Relaxed surfaces of Mg2WMoN4 (P-6m2)

Miller indices refer to the conventional cell with roughly a = 2.9 Å, c = 10.5 Å. A slab's termination, or an adsorbate's site, needn't be the most stable one. Unless it was free, the lattice is the bulk crystal's, which may come from another functional.

A (0001) slab (4 Mg, 2 Mo, 8 N and 2 W atoms), relaxed in r2SCAN with the first 6 atoms held:
16
Lattice="2.9094 0 0 0 5.0391 0 0 0 25.286" pbc="T T F"
N 0 1.68 11.291
N 1.455 4.199 11.291
Mg 0 0 12.632
Mg 1.455 2.52 12.632
N 1.455 0.84 13.976
N 0 3.359 13.976
Mg 0 0.029 7.595
N 1.455 4.228 8.726
N 0 1.651 8.795
Mo 1.455 0.851 10.025
Mo 0 3.343 9.966
W 0 1.668 15.252
W 1.455 4.216 15.307
N 1.455 0.87 16.485
N 0 3.329 16.549
Mg 1.455 2.488 17.701

A (11-24) slab (18 Mg, 9 Mo, 36 N and 9 W atoms), relaxed in r2SCAN:
72
Lattice="5.0391 0 0 0 12.0447 0 0 0 26.2303" pbc="T T F"
N 1.482 5.495 7.298
N 0.75 8.8 7.443
Mg 5.038 6.922 7.794
Mg 0.058 1.151 8
W 4.499 9.915 8.098
Mo 0.786 4.129 8.179
N 1.709 2.18 8.643
N 0.702 11.221 8.636
N 4.173 4.971 8.676
N 3.407 8.141 8.652
Mg 2.539 6.234 9.078
Mg 2.453 0.258 9.242
W 1.754 9.184 9.254
Mo 3.354 3.22 9.377
N 4.17 1.384 9.927
N 0.894 7.403 9.91
N 3.331 10.369 9.879
N 1.667 4.392 9.959
Mo 0.81 2.513 10.593
Mg 0.006 5.559 10.584
W 4.231 8.538 10.558
Mg 5.007 11.589 10.57
N 1.665 0.679 11.214
N 4.18 3.639 11.228
N 3.388 6.706 11.206
N 0.875 9.66 11.159
Mg 2.526 4.83 11.839
W 1.716 7.829 11.828
Mg 2.514 10.855 11.828
Mo 3.339 1.806 11.851
N 1.669 2.94 12.484
N 0.863 5.996 12.498
N 3.388 8.96 12.457
N 4.189 12.018 12.485
Mo 0.83 1.103 13.115
Mg 0.009 4.102 13.127
W 4.229 7.126 13.115
Mg 0.009 10.149 13.103
N 4.189 2.233 13.745
N 0.863 8.255 13.732
N 1.669 11.311 13.747
N 3.388 5.291 13.773
Mo 3.339 0.401 14.379
Mg 2.514 3.396 14.402
W 1.716 6.422 14.402
Mg 2.526 9.421 14.391
N 1.665 1.527 15.016
N 3.388 7.545 15.025
N 4.18 10.612 15.003
N 0.875 4.591 15.071
Mg 0.006 8.692 15.646
Mo 0.81 11.738 15.637
Mg 5.007 2.662 15.66
W 4.231 5.713 15.672
N 4.17 0.823 16.304
N 0.894 6.848 16.32
N 1.667 9.859 16.271
N 3.331 3.882 16.352
Mo 3.354 11.031 16.853
Mg 2.453 1.948 16.988
W 1.754 5.067 16.977
Mg 2.539 8.017 17.152
N 1.709 0.026 17.588
N 0.702 3.03 17.594
N 3.407 6.11 17.578
N 4.173 9.28 17.555
W 4.499 4.336 18.133
Mo 0.786 10.122 18.051
Mg 0.058 1.055 18.23
Mg 5.038 7.329 18.436
N 0.75 5.451 18.787
N 1.482 8.756 18.933

A (0001) slab (2 Mg, 1 Mo, 4 N and 1 W atoms), relaxed in r2SCAN with the first 4 atoms held:
8
Lattice="2.9094 0 0 -1.4547 2.5196 0 0 0 23.9415" pbc="T T F"
N 1.455 0.84 9.965
Mg 0 0 11.31
N 0 1.68 12.651
Mo 1.455 0.84 13.941
N 1.455 0.84 7.531
W 0 1.68 8.608
N 0 1.68 15.246
Mg 0 0 16.569

A (10-10) slab (10 Mg, 5 Mo, 20 N and 5 W atoms), relaxed in r2SCAN with the first 14 atoms held:
40
Lattice="2.9094 0 0 0 10.546 0 0 0 28.1777" pbc="T T F"
W 1.455 0 12.409
N 1.455 3.983 12.409
N 1.455 6.563 12.409
N 0 1.298 13.249
Mo 0 5.273 13.249
N 0 9.248 13.249
Mg 1.455 2.642 14.089
Mg 1.455 7.904 14.089
W 0 0 14.929
N 0 3.983 14.929
N 0 6.563 14.929
N 1.455 1.298 15.769
Mo 1.455 5.273 15.769
N 1.455 9.248 15.769
W 1.455 0 7.512
N 0 1.299 8.197
N 0 9.247 8.197
Mg 1.455 2.693 9.049
Mg 1.455 7.853 9.049
W 0 0 9.92
N 0 3.961 9.902
N 0 6.585 9.902
N 1.455 1.281 10.738
Mo 1.455 5.273 10.668
N 1.455 9.265 10.738
Mg 0 2.665 11.565
Mg 0 7.881 11.565
Mg 0 2.63 16.612
Mg 0 7.916 16.612
N 1.455 3.999 17.436
N 1.455 6.547 17.436
W 1.455 0 17.499
N 0 1.31 18.27
Mo 0 5.273 18.258
N 0 9.236 18.27
Mg 1.455 2.599 19.12
Mg 1.455 7.947 19.12
N 0 3.986 19.959
N 0 6.56 19.959
Mo 1.455 5.273 20.659

A (10-13) slab (20 Mg, 10 Mo, 40 N and 10 W atoms), relaxed in r2SCAN with the first 28 atoms held:
80
Lattice="5.8187 0 0 1.4547 12.975 0 0 0 24.9794" pbc="T T F"
W 2.909 9.55 10.609
W 5.819 9.55 10.609
N 2.909 1.28 10.882
N 5.819 1.28 10.882
Mg 1.455 12.187 11.466
Mg 4.364 12.187 11.466
N 1.455 10.116 12.048
N 4.364 10.116 12.048
Mo 1.455 1.839 12.316
Mo 4.364 1.839 12.316
N 2.909 3.377 12.385
N 5.819 3.377 12.385
Mg 1.455 4.956 12.483
Mg 4.364 4.956 12.483
N 2.909 6.538 12.584
N 5.819 6.538 12.584
W 1.455 8.082 12.657
W 4.364 8.082 12.657
N 2.909 12.788 12.93
N 5.819 12.788 12.93
Mg 2.909 10.719 13.514
Mg 5.819 10.719 13.514
N 2.909 8.648 14.096
N 5.819 8.648 14.096
Mo 2.909 0.372 14.364
Mo 5.819 0.372 14.364
N 1.455 1.909 14.432
N 4.364 1.909 14.432
Mg 5.819 2.191 7.487
N 4.364 12.687 7.893
N 1.455 12.961 7.966
N 2.909 6.337 8.179
N 5.818 6.342 8.236
Mg 1.458 7.998 8.279
Mg 4.36 7.974 8.282
Mo 1.438 4.867 8.369
Mo 4.38 4.865 8.369
N 2.885 9.637 8.383
N 5.843 9.634 8.381
W 1.454 11.224 8.647
W 4.365 11.075 8.657
N 1.445 2.811 8.822
N 4.374 2.81 8.822
Mg 1.52 0.723 9.281
Mg 4.299 0.723 9.281
N 2.901 11.595 10.06
N 5.826 11.595 10.06
Mo 2.909 3.303 10.251
Mo 5.819 3.311 10.279
N 1.456 4.876 10.349
N 4.363 4.875 10.349
Mg 2.908 6.477 10.414
Mg 5.82 6.483 10.426
N 1.456 8.029 10.51
N 4.362 8.026 10.508
Mg 2.909 3.421 14.527
Mg 5.819 3.428 14.538
N 1.455 5.054 14.621
N 4.365 5.054 14.621
W 2.91 6.618 14.689
W 5.82 6.628 14.721
N 1.467 11.303 14.922
N 4.359 11.297 14.897
Mg 4.433 9.221 15.706
Mg 1.407 9.251 15.712
N 1.465 7.129 16.137
N 4.356 7.124 16.138
Mo 2.955 11.678 16.334
Mo 5.756 11.799 16.319
N 5.831 0.279 16.554
N 2.879 0.35 16.577
W 1.476 5.072 16.607
W 4.344 5.071 16.606
Mg 1.441 1.895 16.672
Mg 4.364 1.907 16.667
N 2.909 3.599 16.722
N 5.818 3.607 16.797
N 2.93 9.939 17.012
N 5.842 10.214 17.074
Mg 2.912 7.726 17.5
